Relaxed surfaces of SSiP2Be6 (P-4m2)

Miller indices refer to the conventional cell with roughly a = 3.6 Å, c = 10.1 Å. A slab's termination, or an adsorbate's site, needn't be the most stable one. Unless it was free, the lattice is the bulk crystal's, which may come from another functional.

A (101) slab (24 Be, 8 P, 4 S and 4 Si atoms), relaxed in r2SCAN+rVV10 with the first 13 atoms held:
40
Lattice="3.5918 0 0 0 10.7813 0 0 0 27.2025" pbc="T T F"
Si 0 2.399 11.494
Be 1.796 3.718 11.96
P 1.796 10.098 12.309
Be 0 0.482 12.721
S 0 7.191 13.187
Be 0 3.063 13.633
Be 1.796 8.272 13.569
P 1.796 4.285 14.065
Be 1.796 10.722 14.435
Be 0 5.512 14.499
Si 0 1.202 14.881
Be 1.796 2.521 15.347
P 1.796 8.901 15.696
Be 0 5.521 7.046
P 1.796 6.693 7.148
Si 0 3.522 7.807
Be 1.796 2.352 8.07
Be 0 7.482 8.104
Be 1.796 4.815 8.548
P 1.796 0.473 8.921
Be 0 1.623 9.341
S 0 8.376 9.896
Be 0 4.183 10.127
Be 1.796 9.496 10.201
P 1.796 5.431 10.637
Be 1.796 1.13 11.019
Be 0 6.644 11.151
Be 0 10.078 16.17
S 0 5.977 16.544
Be 0 1.785 17.047
Be 1.796 7.066 16.956
P 1.796 3.054 17.434
Be 1.796 9.533 17.802
Be 0 4.291 17.865
Be 1.796 1.176 18.367
Si 0 0.025 18.546
P 1.796 7.72 19.093
Be 0 8.729 19.168
Be 1.796 5.709 19.718
S 0 4.735 19.886

A (114) slab (36 Be, 12 P, 6 S and 6 Si atoms), relaxed in r2SCAN+rVV10:
60
Lattice="5.0796 0 0 0 14.3716 0 0 0 22.8834" pbc="T T F"
Si 5.069 3.639 6.602
P 4.939 14.33 6.825
P 0.056 7.186 6.887
S 0.058 10.648 6.972
Be 1.01 1.754 7.082
Be 3.917 1.813 7.08
Be 1.116 5.479 7.173
Be 3.962 5.489 7.253
Be 4.2 12.379 7.359
Be 4.165 8.937 7.491
Be 3.84 3.601 8.6
Be 1.297 10.612 8.642
Be 1.258 14.254 8.564
Si 2.456 1.807 8.704
Be 1.151 3.663 8.725
P 2.501 12.486 8.651
Be 3.75 14.355 8.701
P 2.509 5.384 8.791
Be 1.197 7.232 8.765
S 2.549 8.911 8.802
Si 0.012 0.005 10.508
P 5.013 3.664 10.538
Be 3.783 8.864 10.534
P 5.066 10.716 10.508
Be 1.291 12.519 10.518
Be 3.789 12.49 10.463
Be 1.227 1.915 10.617
Be 3.788 1.878 10.606
Be 3.768 5.485 10.637
S 5.055 7.172 10.553
Be 1.228 7.101 12.246
Be 1.243 3.721 12.349
S 2.515 5.413 12.33
P 2.473 8.922 12.345
Be 1.248 10.707 12.278
Be 3.767 10.67 12.266
Be 1.249 0.095 12.42
Be 3.831 0.066 12.365
P 2.526 1.869 12.376
Si 2.552 12.58 12.375
S 0.009 3.674 14.082
Be 3.737 5.354 14.119
P 5.049 7.201 14.093
P 5.041 0.099 14.232
Be 3.837 1.973 14.241
Be 3.691 8.922 14.159
Si 4.995 10.778 14.179
Be 1.21 12.602 14.182
Be 1.3 8.984 14.284
Be 3.798 12.703 14.32
Be 1.625 3.648 15.392
Be 1.66 0.206 15.525
Be 1.423 7.096 15.63
Be 3.656 7.106 15.711
Be 1.378 10.773 15.804
Be 3.55 10.832 15.801
S 2.597 1.937 15.912
P 2.596 5.399 15.996
P 2.4 12.627 16.059
Si 2.529 8.946 16.281

A (101) slab (24 Be, 8 P, 4 S and 4 Si atoms), relaxed in r2SCAN+rVV10 with the first 15 atoms held:
40
Lattice="3.5918 0 0 0 10.7813 0 0 0 26.8004" pbc="T T F"
P 1.796 6.678 11.124
Be 1.796 2.334 11.494
Be 0 7.905 11.558
Si 0 3.596 11.94
Be 1.796 4.915 12.406
P 1.796 0.513 12.755
Be 0 1.679 13.167
S 0 8.388 13.633
Be 1.796 9.469 14.015
Be 0 4.259 14.079
P 1.796 5.482 14.511
Be 1.796 1.137 14.881
Be 0 6.709 14.945
Si 0 2.399 15.327
Be 1.796 3.718 15.793
S 0 10.765 6.867
Be 0 6.859 7.517
Be 1.796 0.614 7.583
P 1.796 7.884 7.648
Be 0 9.131 8.163
Si 0 4.818 8.258
Be 1.796 3.716 8.522
Be 1.796 6.155 9.005
P 1.796 1.779 9.381
Be 0 2.961 9.734
S 0 9.605 10.265
Be 0 5.441 10.576
Be 1.796 10.658 10.682
P 1.796 10.147 16.153
Be 0 0.497 16.663
S 0 7.21 16.946
Be 0 2.833 17.503
Be 1.796 8.275 17.467
Be 0 5.369 17.759
P 1.796 4.272 18.022
Be 1.796 10.609 18.351
Be 1.796 2.34 18.857
Si 0 1.188 19.021
P 1.796 8.794 19.516
Be 0 9.8 19.585

A (102) slab (24 Be, 8 P, 4 S and 4 Si atoms), relaxed in r2SCAN+rVV10 with the first 20 atoms held:
40
Lattice="3.5918 0 0 0 12.4475 0 0 0 24.0996" pbc="T T F"
Be 1.796 0.985 9.793
Be 0 4.207 9.872
P 1.796 11.337 10.512
Si 0 2.078 10.566
P 1.796 5.266 10.62
S 0 8.302 10.566
Be 1.796 9.238 11.227
Be 0 12.347 11.225
Be 1.796 3.22 11.373
Be 0 6.329 11.371
Be 1.796 11.359 12.727
Be 0 2.135 12.805
P 1.796 9.264 13.445
Si 0 0.005 13.499
S 0 6.229 13.499
P 1.796 3.193 13.553
Be 1.796 7.165 14.161
Be 0 10.274 14.158
Be 1.796 1.147 14.306
Be 0 4.256 14.304
Be 0 6.348 7.196
Be 1.796 2.967 7.264
Si 0 4.173 7.453
P 1.796 0.933 7.624
P 1.796 7.315 7.598
S 0 10.32 7.606
Be 1.796 11.223 8.019
Be 0 1.967 8.229
Be 1.796 5.308 8.446
Be 0 8.442 8.383
Be 1.796 9.325 15.594
Be 0 12.301 15.66
P 1.796 7.206 16.445
S 0 4.154 16.483
Be 1.796 5.16 16.488
Be 0 2.112 16.623
P 1.796 1.062 16.716
Be 0 8.152 16.771
Si 0 10.305 16.755
Be 1.796 11.442 16.894

A (103) slab (30 Be, 10 P, 5 S and 5 Si atoms), relaxed in r2SCAN+rVV10 with the first 18 atoms held:
50
Lattice="3.5918 0 0 0 14.8137 0 0 0 25.8289" pbc="T T F"
Be 0 1.222 10.772
P 1.796 6.602 11.241
Be 1.796 4.448 11.575
S 0 9.588 11.79
Be 1.796 14.77 12.048
Be 0 7.495 12.188
P 1.796 12.574 12.338
Be 1.796 10.375 12.623
Be 0 3.1 12.763
Si 0 0.875 13.022
Be 0 13.423 13.237
P 1.796 3.99 13.706
Be 1.796 1.835 14.039
S 0 6.976 14.254
Be 1.796 12.158 14.513
Be 0 4.883 14.653
P 1.796 9.962 14.802
Be 1.796 7.762 15.088
S 0 0.022 6.752
Be 1.796 1.036 6.933
P 1.796 3.075 7.444
Be 1.796 5.153 7.461
Si 0 6.265 7.838
Be 0 8.408 8.088
Be 0 3.934 8.266
P 1.796 9.286 8.682
Be 0 14.248 8.685
Be 1.796 7.099 9.095
S 0 12.228 9.323
Be 1.796 2.58 9.541
Be 0 10.078 9.724
P 1.796 0.306 9.853
Be 0 5.765 10.154
Be 1.796 12.847 10.24
Si 0 3.49 10.557
Be 0 0.325 15.171
Si 0 13.006 15.529
Be 0 10.742 15.776
P 1.796 1.316 16.234
Be 0 2.352 16.551
Be 1.796 13.931 16.633
S 0 4.38 16.763
Be 1.796 5.37 17.034
Be 1.796 9.678 17.001
P 1.796 7.378 17.308
Be 0 8.266 17.833
Be 0 12.808 17.932
Si 0 10.383 18.182
Be 1.796 11.566 18.487
P 1.796 13.612 18.731
